Relaxed structures from a DFT study of the hcp Ru(0001) / ThSi2-type LaSi2(100) junction

They can include metastable forms and reference structures, such as a clean host or a free molecule. Learned potentials proposed many of the starting structures, and made any amorphous part.

The stack (La30Ru150Si60), relaxed in r2SCAN under constraints:
240
Lattice="13.3251 0 0 0 13.8736 0 0 0 33" pbc="T T F"
Ru 0 1.541 6.5
Ru 2.665 1.541 6.5
Ru 5.33 1.541 6.5
Ru 7.995 1.541 6.5
Ru 10.66 1.541 6.5
Ru 1.333 3.853 6.5
Ru 3.998 3.853 6.5
Ru 6.663 3.853 6.5
Ru 9.328 3.853 6.5
Ru 11.993 3.853 6.5
Ru 0 6.166 6.5
Ru 2.665 6.166 6.5
Ru 5.33 6.166 6.5
Ru 7.995 6.166 6.5
Ru 10.66 6.166 6.5
Ru 1.333 8.478 6.5
Ru 3.998 8.478 6.5
Ru 6.663 8.478 6.5
Ru 9.328 8.478 6.5
Ru 11.993 8.478 6.5
Ru 0 10.79 6.5
Ru 2.665 10.79 6.5
Ru 5.33 10.79 6.5
Ru 7.995 10.79 6.5
Ru 10.66 10.79 6.5
Ru 1.333 13.102 6.5
Ru 3.998 13.102 6.5
Ru 6.663 13.102 6.5
Ru 9.328 13.102 6.5
Ru 11.993 13.102 6.5
Ru 0 0 8.647
Ru 2.665 0 8.647
Ru 5.33 0 8.647
Ru 7.995 0 8.647
Ru 10.66 0 8.647
Ru 1.333 2.313 8.647
Ru 3.998 2.313 8.647
Ru 6.663 2.313 8.647
Ru 9.328 2.313 8.647
Ru 11.993 2.313 8.647
Ru 0 4.625 8.647
Ru 2.665 4.625 8.647
Ru 5.33 4.625 8.647
Ru 7.995 4.625 8.647
Ru 10.66 4.625 8.647
Ru 1.333 6.937 8.647
Ru 3.998 6.937 8.647
Ru 6.663 6.937 8.647
Ru 9.328 6.937 8.647
Ru 11.993 6.937 8.647
Ru 0 9.25 8.647
Ru 2.665 9.25 8.647
Ru 5.33 9.25 8.647
Ru 7.995 9.25 8.647
Ru 10.66 9.25 8.647
Ru 1.333 11.562 8.647
Ru 3.998 11.562 8.647
Ru 6.663 11.562 8.647
Ru 9.328 11.562 8.647
Ru 11.993 11.562 8.647
Ru 2.666 1.552 10.792
Ru 5.328 1.553 10.792
Ru 7.997 1.556 10.796
Ru 10.66 1.551 10.799
Ru 13.324 1.555 10.791
Ru 1.331 3.865 10.795
Ru 3.996 3.864 10.813
Ru 6.664 3.863 10.797
Ru 9.323 3.857 10.801
Ru 12 3.86 10.808
Ru 0.007 6.162 10.803
Ru 2.658 6.166 10.803
Ru 5.335 6.163 10.803
Ru 7.989 6.162 10.801
Ru 10.661 6.165 10.798
Ru 1.331 8.467 10.797
Ru 3.997 8.472 10.783
Ru 6.664 8.467 10.795
Ru 9.324 8.475 10.792
Ru 11.995 8.473 10.792
Ru 2.671 10.781 10.788
Ru 5.323 10.78 10.788
Ru 7.998 10.779 10.785
Ru 10.66 10.781 10.787
Ru 13.322 10.78 10.785
Ru 1.337 13.106 10.783
Ru 3.997 13.1 10.776
Ru 6.658 13.104 10.774
Ru 9.336 13.104 10.777
Ru 11.984 13.103 10.776
Ru 2.679 0.006 12.909
Ru 10.658 0.004 12.943
Ru 1.333 2.317 12.933
Ru 3.988 2.305 12.936
Ru 10.662 4.61 12.917
Ru 9.303 6.947 12.924
Ru 12.021 6.944 12.927
Ru 3.996 6.951 12.91
Ru 0.007 9.247 12.93
Ru 2.668 9.244 12.944
Ru 5.323 9.246 12.941
Ru 7.988 9.248 12.931
Ru 10.662 9.255 12.946
Ru 1.338 11.548 12.879
Ru 6.656 11.548 12.884
Ru 3.996 11.563 12.943
Ru 9.34 11.554 12.919
Ru 11.98 11.555 12.923
Ru 5.321 13.865 12.899
Ru 8 13.86 12.867
Ru 13.315 13.871 12.874
Ru 6.66 2.323 12.953
Ru 9.331 2.32 12.967
Ru 11.999 2.313 12.957
Ru 0.005 4.634 13.021
Ru 2.651 4.63 12.98
Ru 5.333 4.629 12.964
Ru 8.003 4.631 12.998
Ru 1.323 6.932 12.999
Ru 6.669 6.932 12.992
Ru 1.33 13.085 14.944
Ru 6.665 13.065 14.945
Ru 10.66 6.212 14.976
Ru 3.996 8.502 15.003
Ru 11.971 8.496 15.048
Ru 0.008 10.836 15.002
Ru 2.633 10.819 15.031
Ru 5.358 10.821 15.033
Ru 7.989 10.838 15.004
Ru 10.66 10.82 15.046
Ru 3.994 13.052 15.05
Ru 9.302 13.064 15.009
Ru 12.018 13.061 15.017
Ru 0.051 1.469 15.051
Ru 2.633 1.494 15.07
Ru 5.297 1.47 15.066
Ru 7.985 1.46 15.073
Ru 10.679 1.495 15.097
Ru 1.335 3.817 15.15
Ru 3.99 3.838 15.108
Ru 2.698 6.216 15.131
Ru 5.292 6.215 15.13
Ru 1.348 8.545 15.11
Ru 6.645 8.539 15.102
Ru 9.352 8.5 15.052
Ru 6.659 3.891 15.173
Ru 9.354 3.87 15.19
Ru 11.979 3.856 15.158
Ru 8.019 6.194 15.17
Ru 13.308 6.189 15.208
Si 9.249 2.173 16.95
Si 6.606 2.263 16.882
Si 10.664 7.637 16.939
Si 3.9 2.178 17.006
Si 12.246 2.159 16.97
Si 2.684 4.67 17.039
Si 1.442 7.093 17.015
Si 6.568 7.069 17.001
Si 8.061 4.525 17.139
Si 13.297 4.49 17.11
Si 5.25 4.665 17.075
Si 10.709 5.053 17.071
La 3.943 9.771 17.626
La 8.295 9.787 17.647
La 12.946 9.812 17.639
La 1.704 13.339 17.625
La 6.199 13.241 17.669
La 10.609 13.275 17.682
La 1.687 2.886 19.425
La 3.95 6.326 19.454
La 12.793 6.398 19.501
Si 3.942 0.585 19.647
La 10.598 2.894 19.597
La 8.405 6.403 19.558
Si 10.612 8.645 19.599
Si 8.393 0.574 19.702
Si 12.821 0.581 19.682
La 6.167 2.898 19.689
Si 1.76 8.627 19.664
Si 6.122 8.63 19.668
Si 1.761 10.99 19.717
Si 10.615 10.981 19.729
Si 3.939 12.097 19.697
Si 8.382 12.095 19.737
Si 12.85 12.103 19.719
Si 6.127 10.979 19.755
Si 1.714 5.143 21.648
Si 3.916 4.103 21.678
Si 8.39 4.112 21.726
Si 12.828 4.101 21.68
Si 6.163 5.185 21.721
Si 10.612 5.175 21.718
Si 3.921 1.749 21.775
Si 8.393 1.748 21.807
Si 12.833 1.75 21.79
Si 1.726 7.486 21.779
Si 6.154 7.509 21.788
Si 10.61 7.517 21.776
La 3.934 9.795 21.833
La 8.384 9.787 21.826
La 12.839 9.786 21.816
La 1.728 13.317 21.81
La 6.152 13.315 21.825
La 10.61 13.306 21.832
Si 3.942 0.581 23.897
Si 8.384 0.581 23.897
Si 12.826 0.581 23.897
La 1.721 2.876 23.897
La 6.163 2.876 23.897
La 10.605 2.876 23.897
La 3.942 6.362 23.897
La 8.384 6.362 23.897
La 12.826 6.362 23.897
Si 1.721 8.657 23.897
Si 6.163 8.657 23.897
Si 10.605 8.657 23.897
Si 1.721 11.011 23.897
Si 6.163 11.011 23.897
Si 10.605 11.011 23.897
Si 3.942 12.101 23.897
Si 8.384 12.101 23.897
Si 12.826 12.101 23.897
Si 3.942 1.72 26.058
Si 8.384 1.72 26.058
Si 12.826 1.72 26.058
Si 3.942 4.074 26.058
Si 8.384 4.074 26.058
Si 12.826 4.074 26.058
Si 1.721 5.164 26.058
Si 6.163 5.164 26.058
Si 10.605 5.164 26.058
Si 1.721 7.518 26.058
Si 6.163 7.518 26.058
Si 10.605 7.518 26.058
La 3.942 9.813 26.058
La 8.384 9.813 26.058
La 12.826 9.813 26.058
La 1.721 13.299 26.058
La 6.163 13.299 26.058
La 10.605 13.299 26.058

The stack (La31Ru150Si62), relaxed in r2SCAN under constraints:
243
Lattice="13.3251 0 0 0 13.8736 0 0 0 33" pbc="T T F"
Ru 0 1.541 6.5
Ru 2.665 1.541 6.5
Ru 5.33 1.541 6.5
Ru 7.995 1.541 6.5
Ru 10.66 1.541 6.5
Ru 1.333 3.853 6.5
Ru 3.998 3.853 6.5
Ru 6.663 3.853 6.5
Ru 9.328 3.853 6.5
Ru 11.993 3.853 6.5
Ru 0 6.166 6.5
Ru 2.665 6.166 6.5
Ru 5.33 6.166 6.5
Ru 7.995 6.166 6.5
Ru 10.66 6.166 6.5
Ru 1.333 8.478 6.5
Ru 3.998 8.478 6.5
Ru 6.663 8.478 6.5
Ru 9.328 8.478 6.5
Ru 11.993 8.478 6.5
Ru 0 10.79 6.5
Ru 2.665 10.79 6.5
Ru 5.33 10.79 6.5
Ru 7.995 10.79 6.5
Ru 10.66 10.79 6.5
Ru 1.333 13.102 6.5
Ru 3.998 13.102 6.5
Ru 6.663 13.102 6.5
Ru 9.328 13.102 6.5
Ru 11.993 13.102 6.5
Ru 0 0 8.647
Ru 2.665 0 8.647
Ru 5.33 0 8.647
Ru 7.995 0 8.647
Ru 10.66 0 8.647
Ru 1.333 2.313 8.647
Ru 3.998 2.313 8.647
Ru 6.663 2.313 8.647
Ru 9.328 2.313 8.647
Ru 11.993 2.313 8.647
Ru 0 4.625 8.647
Ru 2.665 4.625 8.647
Ru 5.33 4.625 8.647
Ru 7.995 4.625 8.647
Ru 10.66 4.625 8.647
Ru 1.333 6.937 8.647
Ru 3.998 6.937 8.647
Ru 6.663 6.937 8.647
Ru 9.328 6.937 8.647
Ru 11.993 6.937 8.647
Ru 0 9.25 8.647
Ru 2.665 9.25 8.647
Ru 5.33 9.25 8.647
Ru 7.995 9.25 8.647
Ru 10.66 9.25 8.647
Ru 1.333 11.562 8.647
Ru 3.998 11.562 8.647
Ru 6.663 11.562 8.647
Ru 9.328 11.562 8.647
Ru 11.993 11.562 8.647
Ru 0.003 1.547 10.81
Ru 2.657 1.542 10.803
Ru 5.323 1.542 10.789
Ru 8.005 1.541 10.793
Ru 10.664 1.548 10.794
Ru 1.335 3.845 10.798
Ru 3.99 3.85 10.788
Ru 9.338 3.846 10.799
Ru 11.989 3.849 10.802
Ru 6.665 3.856 10.776
Ru 2.665 6.159 10.8
Ru 5.33 6.176 10.784
Ru 7.999 6.174 10.783
Ru 10.653 6.156 10.81
Ru 13.322 6.161 10.773
Ru 1.326 8.478 10.793
Ru 3.993 8.474 10.786
Ru 6.668 8.473 10.795
Ru 9.323 8.471 10.791
Ru 11.992 8.474 10.795
Ru 0.002 10.787 10.785
Ru 2.658 10.791 10.768
Ru 5.329 10.791 10.777
Ru 7.996 10.785 10.793
Ru 10.661 10.792 10.759
Ru 1.332 13.11 10.802
Ru 3.994 13.113 10.787
Ru 6.666 13.108 10.802
Ru 9.33 13.111 10.794
Ru 12 13.114 10.798
Ru 5.325 0.001 12.937
Ru 7.999 0.011 12.946
Ru 10.684 0.027 12.936
Ru 3.978 2.311 12.94
Ru 6.668 2.295 12.894
Ru 0.008 4.639 12.909
Ru 5.312 4.633 12.881
Ru 8.015 4.637 12.887
Ru 1.32 6.942 12.929
Ru 3.983 6.939 12.937
Ru 11.994 6.929 12.931
Ru 5.331 9.233 12.912
Ru 7.993 9.239 12.938
Ru 13.324 9.249 12.95
Ru 2.66 9.255 12.925
Ru 10.652 9.252 12.907
Ru 1.34 11.552 12.924
Ru 3.987 11.561 12.885
Ru 6.661 11.554 12.9
Ru 9.335 11.551 12.902
Ru 11.989 11.559 12.897
Ru 0.009 0.007 12.959
Ru 2.676 0.005 12.963
Ru 1.336 2.31 12.986
Ru 9.334 2.314 12.975
Ru 11.993 2.306 12.986
Ru 2.665 4.622 12.953
Ru 10.657 4.613 12.98
Ru 6.664 6.94 12.959
Ru 9.33 6.938 12.981
Ru 6.661 3.86 14.875
Ru 5.294 10.782 14.945
Ru 10.674 10.781 14.94
Ru 5.304 6.14 15.042
Ru 0.001 6.175 14.972
Ru 3.972 8.517 15.015
Ru 2.707 10.772 15.017
Ru 13.315 10.825 15.03
Ru 9.358 13.08 15.026
Ru 5.34 1.564 15.069
Ru 4.051 3.844 15.084
Ru 1.319 3.903 15.127
Ru 12.043 3.877 15.091
Ru 7.986 6.138 15.057
Ru 2.643 6.192 15.099
Ru 10.687 6.16 15.122
Ru 1.407 8.442 15.085
Ru 11.897 8.43 15.062
Ru 9.361 8.492 15.088
Ru 7.997 10.839 15.107
Ru 1.355 13.047 15.077
Ru 4.036 13.037 15.07
Ru 12.012 13.049 15.103
Ru 6.657 13.08 15.073
Ru 0.007 1.551 15.189
Ru 2.663 1.553 15.244
Ru 7.947 1.555 15.157
Ru 10.657 1.573 15.233
Ru 9.267 3.871 15.167
Ru 6.592 8.506 15.166
Si 13.262 9.251 16.746
Si 6.592 6.868 16.892
Si 7.991 9.365 16.905
Si 8.2 12.443 16.938
Si 6.501 0.658 16.982
Si 10.737 4.498 16.996
Si 2.779 4.64 16.976
Si 2.798 13.745 16.958
Si 0.069 13.767 17.021
Si 10.655 13.805 16.961
Si 4.024 2.234 17.104
Si 9.229 2.252 17.129
Si 12.062 2.324 17.177
Si 1.293 2.487 17.164
La 6.549 3.831 17.421
La 5.602 11.184 17.69
La 13.168 6.649 17.837
La 3.786 7.431 17.801
La 10.897 10.764 17.787
La 9.364 6.976 17.876
La 1.805 11.023 17.965
Si 8.358 12.062 19.342
Si 6.416 6.271 19.372
Si 8.108 9.666 19.36
La 1.806 0.435 19.867
La 12.974 3.794 19.945
La 10.702 0.372 19.95
La 3.995 3.991 19.978
Si 6.1 8.546 19.99
Si 10.972 8.507 20.029
Si 13.053 9.629 20.019
Si 3.939 9.687 19.961
Si 12.942 11.977 20.015
La 6.261 0.409 20.086
La 8.718 3.971 20.106
Si 1.875 6.178 20.093
Si 1.823 8.517 20.052
Si 3.965 12.049 20.126
Si 11.005 6.156 20.186
Si 4.078 1.667 22.043
Si 1.857 2.691 22.049
Si 6.338 5.125 22.045
La 8.541 7.443 21.977
Si 8.521 1.607 22.074
Si 12.969 1.607 22.067
Si 10.781 2.676 22.067
Si 6.328 2.76 22.051
La 4.079 7.37 22.145
La 10.763 10.839 22.108
La 6.27 10.855 22.089
Si 8.518 13.109 22.083
Si 12.954 13.141 22.125
Si 1.865 5.028 22.176
Si 10.763 5.018 22.209
La 13.031 7.347 22.215
La 1.834 10.862 22.183
Si 4.072 13.195 22.185
La 1.872 0.432 24.236
La 6.314 0.432 24.236
La 10.755 0.432 24.236
La 4.093 3.918 24.236
La 8.535 3.918 24.236
La 12.976 3.918 24.236
Si 1.872 6.213 24.236
Si 6.314 6.213 24.236
Si 10.755 6.213 24.236
Si 1.872 8.567 24.236
Si 6.314 8.567 24.236
Si 10.755 8.567 24.236
Si 4.093 9.657 24.236
Si 8.535 9.657 24.236
Si 12.976 9.657 24.236
Si 4.093 12.011 24.236
Si 8.535 12.011 24.236
Si 12.976 12.011 24.236
Si 4.093 1.63 26.397
Si 8.535 1.63 26.397
Si 12.976 1.63 26.397
Si 1.872 2.72 26.397
Si 6.314 2.72 26.397
Si 10.755 2.72 26.397
Si 1.872 5.074 26.397
Si 6.314 5.074 26.397
Si 10.755 5.074 26.397
La 4.093 7.369 26.397
La 8.535 7.369 26.397
La 12.976 7.369 26.397
La 1.872 10.854 26.397
La 6.314 10.854 26.397
La 10.755 10.854 26.397
Si 4.093 13.15 26.397
Si 8.535 13.15 26.397
Si 12.976 13.15 26.397

The stack (La31Ru150Si62), relaxed in r2SCAN under constraints:
243
Lattice="13.3251 0 0 0 13.8736 0 0 0 33" pbc="T T F"
Ru 0 1.541 6.5
Ru 2.665 1.541 6.5
Ru 5.33 1.541 6.5
Ru 7.995 1.541 6.5
Ru 10.66 1.541 6.5
Ru 1.333 3.853 6.5
Ru 3.998 3.853 6.5
Ru 6.663 3.853 6.5
Ru 9.328 3.853 6.5
Ru 11.993 3.853 6.5
Ru 0 6.166 6.5
Ru 2.665 6.166 6.5
Ru 5.33 6.166 6.5
Ru 7.995 6.166 6.5
Ru 10.66 6.166 6.5
Ru 1.333 8.478 6.5
Ru 3.998 8.478 6.5
Ru 6.663 8.478 6.5
Ru 9.328 8.478 6.5
Ru 11.993 8.478 6.5
Ru 0 10.79 6.5
Ru 2.665 10.79 6.5
Ru 5.33 10.79 6.5
Ru 7.995 10.79 6.5
Ru 10.66 10.79 6.5
Ru 1.333 13.102 6.5
Ru 3.998 13.102 6.5
Ru 6.663 13.102 6.5
Ru 9.328 13.102 6.5
Ru 11.993 13.102 6.5
Ru 0 0 8.647
Ru 2.665 0 8.647
Ru 5.33 0 8.647
Ru 7.995 0 8.647
Ru 10.66 0 8.647
Ru 1.333 2.313 8.647
Ru 3.998 2.313 8.647
Ru 6.663 2.313 8.647
Ru 9.328 2.313 8.647
Ru 11.993 2.313 8.647
Ru 0 4.625 8.647
Ru 2.665 4.625 8.647
Ru 5.33 4.625 8.647
Ru 7.995 4.625 8.647
Ru 10.66 4.625 8.647
Ru 1.333 6.937 8.647
Ru 3.998 6.937 8.647
Ru 6.663 6.937 8.647
Ru 9.328 6.937 8.647
Ru 11.993 6.937 8.647
Ru 0 9.25 8.647
Ru 2.665 9.25 8.647
Ru 5.33 9.25 8.647
Ru 7.995 9.25 8.647
Ru 10.66 9.25 8.647
Ru 1.333 11.562 8.647
Ru 3.998 11.562 8.647
Ru 6.663 11.562 8.647
Ru 9.328 11.562 8.647
Ru 11.993 11.562 8.647
Ru 0 1.546 10.81
Ru 2.656 1.548 10.793
Ru 5.32 1.541 10.781
Ru 8.005 1.541 10.781
Ru 10.668 1.547 10.793
Ru 1.333 3.847 10.8
Ru 3.984 3.85 10.786
Ru 9.341 3.85 10.786
Ru 11.991 3.848 10.8
Ru 6.663 3.858 10.765
Ru 0 6.162 10.776
Ru 2.666 6.161 10.806
Ru 5.325 6.181 10.784
Ru 7.999 6.18 10.784
Ru 10.659 6.161 10.806
Ru 1.327 8.475 10.8
Ru 3.998 8.476 10.79
Ru 6.662 8.481 10.797
Ru 9.326 8.476 10.79
Ru 11.997 8.475 10.8
Ru 0 10.784 10.787
Ru 2.661 10.789 10.776
Ru 5.333 10.791 10.801
Ru 7.992 10.79 10.801
Ru 10.663 10.789 10.776
Ru 1.325 13.11 10.799
Ru 3.992 13.108 10.789
Ru 6.662 13.101 10.804
Ru 9.333 13.108 10.789
Ru 11.999 13.11 10.799
Ru 2.642 0.021 12.93
Ru 5.321 0.012 12.917
Ru 8.003 0.012 12.917
Ru 10.682 0.02 12.93
Ru 3.979 2.311 12.946
Ru 6.662 2.298 12.87
Ru 9.346 2.31 12.947
Ru 0 4.637 12.914
Ru 5.311 4.634 12.865
Ru 8.014 4.634 12.866
Ru 1.324 6.934 12.942
Ru 6.663 6.945 12.935
Ru 12 6.934 12.941
Ru 2.669 9.245 12.932
Ru 10.656 9.246 12.931
Ru 3.993 11.543 12.896
Ru 9.332 11.543 12.896
Ru 1.334 11.556 12.911
Ru 11.99 11.556 12.91
Ru 0 0.004 12.963
Ru 1.333 2.312 12.99
Ru 11.991 2.312 12.991
Ru 2.662 4.621 12.966
Ru 10.662 4.621 12.966
Ru 3.981 6.947 12.958
Ru 9.344 6.947 12.958
Ru 5.325 9.246 12.95
Ru 7.998 9.246 12.951
Ru 0 9.25 12.964
Ru 6.662 11.541 12.951
Ru 6.662 3.871 14.858
Ru 5.313 6.141 15.017
Ru 8.012 6.142 15.017
Ru 0 6.171 14.978
Ru 2.679 10.768 14.972
Ru 10.646 10.768 14.971
Ru 3.991 13.065 14.996
Ru 6.661 13.098 15.032
Ru 9.334 13.064 14.999
Ru 5.359 1.573 15.081
Ru 7.964 1.573 15.081
Ru 1.302 3.888 15.12
Ru 4.055 3.863 15.086
Ru 9.269 3.863 15.086
Ru 12.023 3.888 15.12
Ru 2.647 6.178 15.128
Ru 10.677 6.179 15.129
Ru 1.411 8.436 15.105
Ru 11.912 8.436 15.105
Ru 3.981 8.519 15.063
Ru 6.662 8.536 15.068
Ru 9.343 8.52 15.062
Ru -0.001 10.819 15.052
Ru 5.292 10.793 15.126
Ru 8.031 10.793 15.126
Ru 1.326 13.043 15.106
Ru 11.997 13.043 15.105
Ru -0.001 1.544 15.199
Ru 2.665 1.546 15.256
Ru 10.659 1.547 15.255
Si 6.662 6.908 16.782
Si 13.324 9.267 16.801
Si 6.661 0.736 16.992
Si 2.713 4.545 16.983
Si 10.611 4.547 16.983
Si 5.182 12.579 16.991
Si 8.139 12.58 16.992
Si 2.736 13.732 16.959
Si 10.589 13.735 16.96
Si 4.066 2.26 17.067
Si 9.256 2.261 17.066
Si -0.001 13.754 17.061
Si 1.296 2.384 17.173
Si 12.026 2.385 17.173
La 6.661 3.849 17.414
La 2.392 10.669 17.826
La 10.934 10.671 17.825
La 0 6.6 17.851
La 4.037 7.081 17.91
La 9.287 7.081 17.911
La 6.661 10.089 17.929
Si 6.662 5.803 19.818
La 6.661 13.747 19.831
La 2.162 0.064 19.93
La 11.163 0.066 19.929
Si 0 9.295 19.875
Si 0 11.648 19.936
La 0 3.517 19.976
La 4.257 3.632 20.001
La 9.068 3.632 20.002
Si 2.124 8.215 20.041
Si 11.201 8.216 20.041
Si 4.403 9.261 20.032
Si 8.924 9.262 20.033
Si 4.439 11.607 20.037
Si 8.887 11.608 20.036
Si 2.127 5.86 20.085
Si 11.197 5.86 20.084
Si 6.663 8.136 20.179
Si 4.437 1.252 21.997
Si 8.884 1.253 21.996
Si 6.662 2.323 21.955
Si 0 1.242 22.063
Si 2.202 2.329 22.061
Si 11.127 2.329 22.064
Si 6.664 4.682 22.058
La 2.201 10.488 22.141
La 11.122 10.487 22.142
Si 0 12.761 22.106
Si 4.423 12.776 22.137
Si 8.901 12.776 22.137
Si 2.186 4.672 22.162
Si 11.14 4.673 22.161
La 0.001 7.01 22.17
La 4.413 6.974 22.151
La 8.915 6.976 22.153
La 6.662 10.466 22.155
La 2.221 0.047 24.231
La 6.663 0.047 24.231
La 11.104 0.047 24.231
La 0 3.533 24.231
La 4.442 3.533 24.231
La 8.884 3.533 24.231
Si 2.221 5.828 24.231
Si 6.663 5.828 24.231
Si 11.104 5.828 24.231
Si 2.221 8.182 24.231
Si 6.663 8.182 24.231
Si 11.104 8.182 24.231
Si 0 9.272 24.231
Si 4.442 9.272 24.231
Si 8.884 9.272 24.231
Si 0 11.626 24.231
Si 4.442 11.626 24.231
Si 8.884 11.626 24.231
Si 0 1.245 26.392
Si 4.442 1.245 26.392
Si 8.884 1.245 26.392
Si 2.221 2.335 26.392
Si 6.663 2.335 26.392
Si 11.104 2.335 26.392
Si 2.221 4.689 26.392
Si 6.663 4.689 26.392
Si 11.104 4.689 26.392
La 0 6.984 26.392
La 4.442 6.984 26.392
La 8.884 6.984 26.392
La 2.221 10.47 26.392
La 6.663 10.47 26.392
La 11.104 10.47 26.392
Si 0 12.765 26.392
Si 4.442 12.765 26.392
Si 8.884 12.765 26.392
